Relaxed structures from a DFT study of SiOC(CH3)(CHC(CH3)(O)) adsorbed on Si-terminated IrSi(011) (axes b < a < c)

They can include metastable forms and reference structures, such as a clean host or a free molecule. Learned potentials proposed many of the starting structures, and made any amorphous part.

A slab (C5H7Ir48O2Si49), relaxed in rev-vdW-DF2 with the first 48 atoms held:
111
Lattice="13.176 0 0 -5.5698 11.9409 0 0 0 25" pbc="T T F"
Si 6.923 2.416 6
Si -0.296 2.818 6
Si 2.237 5.401 6
Si 8.194 5.803 6
Si -2.449 8.386 6
Si 3.507 8.788 6
Si 6.04 11.371 6
Si -1.179 11.774 6
Ir 0.398 0.6 6.788
Ir 4.62 2.107 6.788
Ir 8.888 3.585 6.788
Ir -0.066 5.092 6.788
Ir 4.201 6.571 6.788
Ir 8.423 8.078 6.788
Ir -0.485 9.556 6.788
Ir 3.737 11.063 6.788
Ir 6.696 0.194 7.05
Ir 10.963 1.672 7.05
Ir 2.009 3.179 7.05
Ir 6.277 4.657 7.05
Ir -2.677 6.164 7.05
Ir 1.59 7.643 7.05
Ir 5.812 9.15 7.05
Ir -3.096 10.628 7.05
Si 2.703 0.961 7.837
Si 8.66 1.364 7.837
Si 11.193 3.947 7.837
Si 3.973 4.349 7.837
Si 6.506 6.932 7.837
Si -0.713 7.334 7.837
Si 1.82 9.917 7.837
Si 7.777 10.319 7.837
Si 12.434 0.724 8.916
Si 5.215 1.126 8.916
Si 7.747 3.709 8.916
Si 0.528 4.111 8.916
Si 3.061 6.694 8.916
Si 9.018 7.096 8.916
Si -1.625 9.68 8.916
Si 4.331 10.082 8.916
Ir 10.131 0.415 9.704
Ir 1.222 1.894 9.704
Ir 5.444 3.401 9.704
Ir 9.712 4.879 9.704
Ir 0.758 6.386 9.704
Ir 5.025 7.864 9.704
Ir -3.929 9.371 9.704
Ir 0.339 10.849 9.704
Ir 7.535 1.509 9.925
Ir -1.379 2.972 9.916
Ir 2.846 4.494 9.925
Ir -1.848 7.477 9.906
Ir 2.426 8.97 9.942
Ir 6.649 10.476 9.903
Ir -2.267 11.925 9.912
Ir 7.135 5.983 9.97
Si 3.514 2.267 10.736
Si -1.168 5.256 10.729
Si 7.35 8.268 10.665
Si 0.129 8.619 10.747
Si 9.516 2.647 10.76
Si 4.826 5.622 10.765
Si 2.632 11.23 10.773
Si -4.577 11.614 10.793
Si 5.26 11.496 11.762
Si 0.092 2.086 11.906
Si 6.127 2.465 11.896
Si 8.576 5.06 11.886
Si 1.44 5.465 11.88
Si 3.853 8.063 11.857
Si -3.285 8.444 11.896
Si -0.783 11.071 11.88
Ir 5.883 9.162 12.432
Ir -2.538 6.233 12.544
Ir 6.873 0.237 12.601
Ir 10.988 1.851 12.636
Ir 2.138 3.22 12.577
Ir 6.255 4.78 12.624
Ir 1.594 7.827 12.623
Ir -3.126 10.803 12.571
Ir 7.907 7.204 12.749
Ir 4.18 1.299 12.78
Ir 8.367 2.854 12.823
Ir -0.492 4.316 12.787
Ir 3.658 5.838 12.809
Ir -1.031 8.839 12.794
Ir 3.392 10.307 12.954
Ir 7.405 11.743 13.013
Si 4.39 3.578 13.428
Si 10.351 4.037 13.421
Si -0.293 6.597 13.401
Si 0.973 9.992 13.444
Si 9.116 0.661 13.47
Si 1.833 1.013 13.459
Si 5.623 7.004 13.489
Si 8.245 9.546 13.535
Si 5.588 10.559 14.28
C 7.838 7.618 14.963
O 8.232 8.978 15.117
H 9.824 6.868 15.345
C 6.408 7.382 15.435
H 8.536 5.649 15.559
C 8.799 6.707 15.702
O 5.565 9.629 15.749
H 6.263 6.38 15.858
H 3.352 8.152 15.887
C 5.468 8.318 15.907
C 4.195 7.871 16.545
H 4.168 6.789 16.718
H 8.755 6.948 16.781
H 4.055 8.407 17.496

A slab (C5H7Ir48O2Si49), relaxed in rev-vdW-DF2 with the first 48 atoms held:
111
Lattice="13.176 0 0 -5.5698 11.9409 0 0 0 25" pbc="T T F"
Si 6.923 2.416 6
Si -0.296 2.818 6
Si 2.237 5.401 6
Si 8.194 5.803 6
Si -2.449 8.386 6
Si 3.507 8.788 6
Si 6.04 11.371 6
Si -1.179 11.774 6
Ir 0.398 0.6 6.788
Ir 4.62 2.107 6.788
Ir 8.888 3.585 6.788
Ir -0.066 5.092 6.788
Ir 4.201 6.571 6.788
Ir 8.423 8.078 6.788
Ir -0.485 9.556 6.788
Ir 3.737 11.063 6.788
Ir 6.696 0.194 7.05
Ir 10.963 1.672 7.05
Ir 2.009 3.179 7.05
Ir 6.277 4.657 7.05
Ir -2.677 6.164 7.05
Ir 1.59 7.643 7.05
Ir 5.812 9.15 7.05
Ir -3.096 10.628 7.05
Si 2.703 0.961 7.837
Si 8.66 1.364 7.837
Si 11.193 3.947 7.837
Si 3.973 4.349 7.837
Si 6.506 6.932 7.837
Si -0.713 7.334 7.837
Si 1.82 9.917 7.837
Si 7.777 10.319 7.837
Si 12.434 0.724 8.916
Si 5.215 1.126 8.916
Si 7.747 3.709 8.916
Si 0.528 4.111 8.916
Si 3.061 6.694 8.916
Si 9.018 7.096 8.916
Si -1.625 9.68 8.916
Si 4.331 10.082 8.916
Ir 10.131 0.415 9.704
Ir 1.222 1.894 9.704
Ir 5.444 3.401 9.704
Ir 9.712 4.879 9.704
Ir 0.758 6.386 9.704
Ir 5.025 7.864 9.704
Ir -3.929 9.371 9.704
Ir 0.339 10.849 9.704
Ir 7.53 1.507 9.935
Ir -1.369 2.987 9.923
Ir 2.837 4.494 9.915
Ir 7.116 5.967 9.92
Ir -1.821 7.502 9.95
Ir 2.425 8.964 9.929
Ir 6.64 10.459 9.909
Ir 3.304 0.003 9.954
Si 4.819 5.641 10.743
Si 7.322 8.248 10.742
Si -4.578 11.63 10.73
Si 3.512 2.282 10.758
Si 9.519 2.654 10.754
Si -1.174 5.269 10.757
Si 0.143 8.623 10.798
Si 2.636 11.241 10.775
Si -0.726 11.138 11.743
Si 0.141 2.151 11.902
Si 6.131 2.493 11.904
Si 8.615 5.144 11.882
Si 1.452 5.502 11.888
Si 3.893 8.123 11.889
Si -3.22 8.494 11.887
Si 5.264 11.48 11.88
Ir 11.01 1.874 12.612
Ir 2.202 3.264 12.58
Ir 6.289 4.828 12.589
Ir -2.499 6.302 12.624
Ir 1.579 7.855 12.638
Ir 5.96 9.249 12.578
Ir 6.865 0.315 12.666
Ir -3.083 10.775 12.703
Ir 8.395 2.909 12.81
Ir -0.47 4.348 12.819
Ir 3.683 5.872 12.8
Ir 8.001 7.317 12.801
Ir 3.342 10.326 12.834
Ir 7.509 11.847 12.787
Ir 4.188 1.28 12.939
Ir -0.993 8.98 12.992
Si 9.138 0.675 13.435
Si 4.423 3.617 13.45
Si 10.368 4.069 13.418
Si 5.661 7.032 13.399
Si 8.18 9.598 13.434
Si -0.275 6.642 13.458
Si 1.056 10.057 13.502
Si 1.807 1.105 13.619
Si -1.351 11.153 14.252
O 1.791 1.072 15.361
H 1.849 3.725 15.466
O -1.534 11.232 15.954
C 2.402 1.847 16.233
C 1.793 3.184 16.437
H 0.718 3.081 16.653
C 4.284 0.261 16.829
C 3.549 1.44 16.928
H 6.375 0.005 17.029
H 2.289 3.771 17.218
C 5.48 0.01 17.68
H 3.905 2.142 17.683
H -0.15 10.952 18.137
H 5.608 0.769 18.459

A slab (C5H7Ir48O2Si49), relaxed in rev-vdW-DF2 with the first 48 atoms held:
111
Lattice="13.176 0 0 -5.5698 11.9409 0 0 0 25" pbc="T T F"
Si 6.923 2.416 6
Si -0.296 2.818 6
Si 2.237 5.401 6
Si 8.194 5.803 6
Si -2.449 8.386 6
Si 3.507 8.788 6
Si 6.04 11.371 6
Si -1.179 11.774 6
Ir 0.398 0.6 6.788
Ir 4.62 2.107 6.788
Ir 8.888 3.585 6.788
Ir -0.066 5.092 6.788
Ir 4.201 6.571 6.788
Ir 8.423 8.078 6.788
Ir -0.485 9.556 6.788
Ir 3.737 11.063 6.788
Ir 6.696 0.194 7.05
Ir 10.963 1.672 7.05
Ir 2.009 3.179 7.05
Ir 6.277 4.657 7.05
Ir -2.677 6.164 7.05
Ir 1.59 7.643 7.05
Ir 5.812 9.15 7.05
Ir -3.096 10.628 7.05
Si 2.703 0.961 7.837
Si 8.66 1.364 7.837
Si 11.193 3.947 7.837
Si 3.973 4.349 7.837
Si 6.506 6.932 7.837
Si -0.713 7.334 7.837
Si 1.82 9.917 7.837
Si 7.777 10.319 7.837
Si 12.434 0.724 8.916
Si 5.215 1.126 8.916
Si 7.747 3.709 8.916
Si 0.528 4.111 8.916
Si 3.061 6.694 8.916
Si 9.018 7.096 8.916
Si -1.625 9.68 8.916
Si 4.331 10.082 8.916
Ir 10.131 0.415 9.704
Ir 1.222 1.894 9.704
Ir 5.444 3.401 9.704
Ir 9.712 4.879 9.704
Ir 0.758 6.386 9.704
Ir 5.025 7.864 9.704
Ir -3.929 9.371 9.704
Ir 0.339 10.849 9.704
Ir 2.837 4.486 9.908
Ir 2.433 8.953 9.901
Ir 6.637 10.457 9.918
Ir -2.257 11.928 9.906
Ir 7.549 1.534 9.95
Ir -1.356 3.022 9.979
Ir 7.096 5.954 9.96
Ir -1.865 7.474 10.005
Si 3.531 2.267 10.724
Si 4.802 5.63 10.733
Si 7.308 8.247 10.728
Si 0.154 8.625 10.716
Si -4.549 11.597 10.717
Si 9.508 2.657 10.78
Si -1.218 5.309 10.763
Si 2.613 11.239 10.752
Si 8.644 5.133 11.725
Si 0.085 2.059 11.86
Si 6.14 2.524 11.897
Si 1.42 5.459 11.885
Si 3.894 8.095 11.85
Si -3.264 8.373 11.925
Si -0.764 11.075 11.881
Si 5.22 11.397 11.878
Ir 2.147 3.225 12.528
Ir 1.606 7.798 12.527
Ir -3.09 10.744 12.534
Ir 6.853 0.301 12.623
Ir 10.928 1.771 12.551
Ir 5.96 9.203 12.577
Ir -0.538 4.222 12.743
Ir -1.007 8.796 12.747
Ir 4.187 1.31 12.783
Ir 6.303 4.79 12.834
Ir 3.677 5.821 12.79
Ir 3.287 10.264 12.795
Ir 7.477 11.782 12.771
Ir 7.933 7.265 12.893
Ir 8.406 2.982 12.956
Ir -2.642 6.198 12.958
Si 1.86 0.994 13.374
Si 4.362 3.575 13.447
Si 8.208 9.569 13.43
Si 0.954 9.971 13.409
Si 9.083 0.605 13.451
Si -0.245 6.603 13.512
Si 5.546 7.068 13.458
Si 10.546 3.771 13.767
Si 8.238 5.174 14.124
C -0.502 4.694 14.949
O 0.031 6.01 15.069
C 10.359 5.869 15.17
H 1.404 3.759 15.349
C -1.989 4.603 15.368
H -0.009 2.681 15.573
O 8.987 5.452 15.562
C 0.364 3.709 15.694
H -3.284 7.889 15.732
H -1.543 7.496 15.877
C -2.557 7.109 15.999
H 11.06 4.174 16.378
H 0.334 3.972 16.768
H -2.71 6.846 17.062

A slab (C5H7Ir48O2Si49), relaxed in rev-vdW-DF2 with the first 48 atoms held:
111
Lattice="13.176 0 0 -5.5698 11.9409 0 0 0 25" pbc="T T F"
Si 6.923 2.416 6
Si -0.296 2.818 6
Si 2.237 5.401 6
Si 8.194 5.803 6
Si -2.449 8.386 6
Si 3.507 8.788 6
Si 6.04 11.371 6
Si -1.179 11.774 6
Ir 0.398 0.6 6.788
Ir 4.62 2.107 6.788
Ir 8.888 3.585 6.788
Ir -0.066 5.092 6.788
Ir 4.201 6.571 6.788
Ir 8.423 8.078 6.788
Ir -0.485 9.556 6.788
Ir 3.737 11.063 6.788
Ir 6.696 0.194 7.05
Ir 10.963 1.672 7.05
Ir 2.009 3.179 7.05
Ir 6.277 4.657 7.05
Ir -2.677 6.164 7.05
Ir 1.59 7.643 7.05
Ir 5.812 9.15 7.05
Ir -3.096 10.628 7.05
Si 2.703 0.961 7.837
Si 8.66 1.364 7.837
Si 11.193 3.947 7.837
Si 3.973 4.349 7.837
Si 6.506 6.932 7.837
Si -0.713 7.334 7.837
Si 1.82 9.917 7.837
Si 7.777 10.319 7.837
Si 12.434 0.724 8.916
Si 5.215 1.126 8.916
Si 7.747 3.709 8.916
Si 0.528 4.111 8.916
Si 3.061 6.694 8.916
Si 9.018 7.096 8.916
Si -1.625 9.68 8.916
Si 4.331 10.082 8.916
Ir 10.131 0.415 9.704
Ir 1.222 1.894 9.704
Ir 5.444 3.401 9.704
Ir 9.712 4.879 9.704
Ir 0.758 6.386 9.704
Ir 5.025 7.864 9.704
Ir -3.929 9.371 9.704
Ir 0.339 10.849 9.704
Ir 7.529 1.513 9.915
Ir -1.374 2.983 9.92
Ir 2.842 4.495 9.923
Ir 2.427 8.95 9.921
Ir 6.655 10.467 9.918
Ir 7.136 6.001 9.956
Ir -1.836 7.458 9.959
Ir -2.26 11.934 9.982
Si 2.63 11.237 10.737
Si 3.504 2.293 10.758
Si 9.512 2.663 10.753
Si -1.162 5.246 10.754
Si 4.836 5.637 10.762
Si 7.332 8.256 10.79
Si 0.138 8.626 10.773
Si -4.527 11.593 10.765
Si -3.202 8.513 11.704
Si 0.149 2.195 11.889
Si 6.158 2.537 11.881
Si 8.671 5.196 11.908
Si 1.49 5.504 11.878
Si 3.923 8.117 11.88
Si -0.798 11.084 11.935
Si 5.271 11.485 11.867
Ir 6.855 0.31 12.577
Ir 11.015 1.879 12.61
Ir 2.175 3.304 12.65
Ir 6.346 4.884 12.632
Ir 1.624 7.863 12.603
Ir 5.979 9.246 12.552
Ir 4.203 1.359 12.797
Ir 8.4 2.917 12.813
Ir -0.493 4.38 12.838
Ir 3.718 5.889 12.827
Ir 3.337 10.324 12.793
Ir 7.51 11.865 12.78
Ir -2.535 6.352 12.858
Ir -3.091 10.658 12.885
Ir 8.093 7.424 12.973
Ir -0.956 8.858 12.998
Si 9.115 0.672 13.394
Si 1.882 1.06 13.446
Si 4.447 3.647 13.421
Si 5.699 7.06 13.446
Si 10.364 4.059 13.476
Si -0.165 6.61 13.459
Si 1.029 10.06 13.454
Si 7.987 9.735 13.76
Si -3.057 8.375 14.15
O 7.726 9.85 15.486
O -3.015 8.465 15.865
H 12.667 0.461 15.953
H -0.652 9.674 16.214
C -4.932 10.678 16.366
C -2.712 9.545 16.583
C -3.612 10.579 16.82
C 7.327 11.755 16.823
C -1.321 9.566 17.095
H 6.367 11.319 17.139
H -3.272 11.366 17.493
H 0.144 0.422 17.63
H -1.063 8.602 17.559
H -1.135 10.39 17.793

A slab (C5H7Ir48O2Si49), relaxed in rev-vdW-DF2 with the first 48 atoms held:
111
Lattice="13.176 0 0 -5.5698 11.9409 0 0 0 25" pbc="T T F"
Si 6.923 2.416 6
Si -0.296 2.818 6
Si 2.237 5.401 6
Si 8.194 5.803 6
Si -2.449 8.386 6
Si 3.507 8.788 6
Si 6.04 11.371 6
Si -1.179 11.774 6
Ir 0.398 0.6 6.788
Ir 4.62 2.107 6.788
Ir 8.888 3.585 6.788
Ir -0.066 5.092 6.788
Ir 4.201 6.571 6.788
Ir 8.423 8.078 6.788
Ir -0.485 9.556 6.788
Ir 3.737 11.063 6.788
Ir 6.696 0.194 7.05
Ir 10.963 1.672 7.05
Ir 2.009 3.179 7.05
Ir 6.277 4.657 7.05
Ir -2.677 6.164 7.05
Ir 1.59 7.643 7.05
Ir 5.812 9.15 7.05
Ir -3.096 10.628 7.05
Si 2.703 0.961 7.837
Si 8.66 1.364 7.837
Si 11.193 3.947 7.837
Si 3.973 4.349 7.837
Si 6.506 6.932 7.837
Si -0.713 7.334 7.837
Si 1.82 9.917 7.837
Si 7.777 10.319 7.837
Si 12.434 0.724 8.916
Si 5.215 1.126 8.916
Si 7.747 3.709 8.916
Si 0.528 4.111 8.916
Si 3.061 6.694 8.916
Si 9.018 7.096 8.916
Si -1.625 9.68 8.916
Si 4.331 10.082 8.916
Ir 10.131 0.415 9.704
Ir 1.222 1.894 9.704
Ir 5.444 3.401 9.704
Ir 9.712 4.879 9.704
Ir 0.758 6.386 9.704
Ir 5.025 7.864 9.704
Ir -3.929 9.371 9.704
Ir 0.339 10.849 9.704
Ir 7.519 1.496 9.901
Ir 7.123 5.966 9.9
Ir -1.855 7.464 9.921
Ir 2.431 8.941 9.904
Ir 6.654 10.47 9.932
Ir 3.332 0.025 9.959
Ir 11.787 2.963 9.957
Ir 2.833 4.496 9.957
Si 3.483 2.315 10.73
Si 9.493 2.647 10.716
Si -1.185 5.261 10.742
Si 4.843 5.639 10.704
Si 0.137 8.61 10.714
Si 2.641 11.22 10.717
Si -4.558 11.617 10.737
Si 7.298 8.244 10.759
Si 0.131 2.082 11.851
Si 6.11 2.458 11.893
Si 8.601 5.098 11.864
Si 1.427 5.427 11.868
Si 3.925 8.082 11.882
Si -3.273 8.388 11.878
Si -0.808 10.995 11.858
Si 5.241 11.446 11.867
Ir 6.821 0.229 12.524
Ir 6.294 4.794 12.514
Ir 1.601 7.77 12.538
Ir -3.143 10.712 12.509
Ir -2.546 6.221 12.636
Ir 5.951 9.222 12.619
Ir 4.139 1.218 12.72
Ir 2.104 3.238 12.675
Ir 3.679 5.808 12.728
Ir 11.009 1.798 12.831
Ir 8.381 2.825 12.78
Ir -0.52 4.289 12.763
Ir 7.966 7.26 12.804
Ir -1.016 8.786 12.767
Ir 3.293 10.26 12.775
Ir 7.474 11.802 12.92
Si 9.033 0.583 13.418
Si 10.288 4.049 13.442
Si -0.278 6.57 13.403
Si 5.633 6.967 13.412
Si 0.964 9.951 13.386
Si 4.425 3.61 13.476
Si 8.209 9.524 13.459
Si 1.942 0.868 13.569
Si 12.444 1.373 14.668
C 1.677 2.982 14.836
C 3.98 1.742 14.903
O 0.259 2.683 15.023
O 4.567 3.033 15.054
C 2.458 1.71 15.19
H 5.809 0.727 15.432
H 1.257 5.033 15.378
H -1.23 11.65 15.552
C 4.747 0.719 15.704
C 1.908 4.209 15.705
H 2.948 4.545 15.691
H 2.233 1.335 16.205
H 1.641 3.951 16.746
H 4.654 0.982 16.775

A slab (C5H7Ir48O2Si49), relaxed in rev-vdW-DF2 with the first 48 atoms held:
111
Lattice="13.176 0 0 -5.5698 11.9409 0 0 0 25" pbc="T T F"
Si 6.923 2.416 6
Si -0.296 2.818 6
Si 2.237 5.401 6
Si 8.194 5.803 6
Si -2.449 8.386 6
Si 3.507 8.788 6
Si 6.04 11.371 6
Si -1.179 11.774 6
Ir 0.398 0.6 6.788
Ir 4.62 2.107 6.788
Ir 8.888 3.585 6.788
Ir -0.066 5.092 6.788
Ir 4.201 6.571 6.788
Ir 8.423 8.078 6.788
Ir -0.485 9.556 6.788
Ir 3.737 11.063 6.788
Ir 6.696 0.194 7.05
Ir 10.963 1.672 7.05
Ir 2.009 3.179 7.05
Ir 6.277 4.657 7.05
Ir -2.677 6.164 7.05
Ir 1.59 7.643 7.05
Ir 5.812 9.15 7.05
Ir -3.096 10.628 7.05
Si 2.703 0.961 7.837
Si 8.66 1.364 7.837
Si 11.193 3.947 7.837
Si 3.973 4.349 7.837
Si 6.506 6.932 7.837
Si -0.713 7.334 7.837
Si 1.82 9.917 7.837
Si 7.777 10.319 7.837
Si 12.434 0.724 8.916
Si 5.215 1.126 8.916
Si 7.747 3.709 8.916
Si 0.528 4.111 8.916
Si 3.061 6.694 8.916
Si 9.018 7.096 8.916
Si -1.625 9.68 8.916
Si 4.331 10.082 8.916
Ir 10.131 0.415 9.704
Ir 1.222 1.894 9.704
Ir 5.444 3.401 9.704
Ir 9.712 4.879 9.704
Ir 0.758 6.386 9.704
Ir 5.025 7.864 9.704
Ir -3.929 9.371 9.704
Ir 0.339 10.849 9.704
Ir 7.51 1.488 9.889
Ir -1.376 2.978 9.932
Ir 2.839 4.491 9.913
Ir 7.123 5.972 9.914
Ir -1.853 7.476 9.903
Ir 2.426 8.944 9.913
Ir 6.649 10.459 9.925
Ir -2.265 11.931 9.908
Si 3.513 2.269 10.743
Si 9.488 2.665 10.683
Si -1.192 5.273 10.737
Si 4.824 5.642 10.736
Si 2.638 11.224 10.735
Si 7.313 8.244 10.757
Si 0.135 8.617 10.75
Si -4.567 11.608 10.769
Si 0.143 2.123 11.851
Si 6.141 2.498 11.868
Si 8.65 5.108 11.924
Si 1.457 5.495 11.888
Si 3.921 8.117 11.885
Si -3.229 8.467 11.887
Si -0.788 11.089 11.879
Si 5.247 11.428 11.864
Ir 6.85 0.273 12.537
Ir 11.01 1.799 12.586
Ir 2.169 3.279 12.593
Ir 6.318 4.837 12.562
Ir -2.513 6.255 12.593
Ir 1.608 7.821 12.611
Ir 5.976 9.251 12.61
Ir -3.094 10.824 12.579
Ir 8.388 2.845 12.707
Ir 4.217 1.352 12.81
Ir -0.502 4.3 12.754
Ir 3.701 5.867 12.8
Ir 8.009 7.308 12.82
Ir -0.999 8.857 12.804
Ir 3.328 10.313 12.782
Ir 7.539 11.832 13.098
Si 4.437 3.641 13.405
Si -0.279 6.585 13.416
Si 5.674 7.024 13.419
Si 0.984 10.021 13.41
Si 1.932 1.085 13.452
Si 8.234 9.571 13.469
Si 9 0.667 13.633
Si 10.367 3.994 13.596
Si 11.664 0.878 14.57
O 10.242 3.876 15.278
C 9.244 0.885 15.584
H 8.04 5.342 15.567
O 10.707 0.827 15.889
C 9.052 3.482 15.857
C 8.637 2.197 15.982
H 3.495 10.715 16.05
H 1.971 11.633 16.174
C 8.274 4.642 16.389
C 3.055 11.673 16.362
H 7.662 2.09 16.467
H 7.337 4.326 16.865
H 8.885 5.196 17.119
H 3.223 11.812 17.442
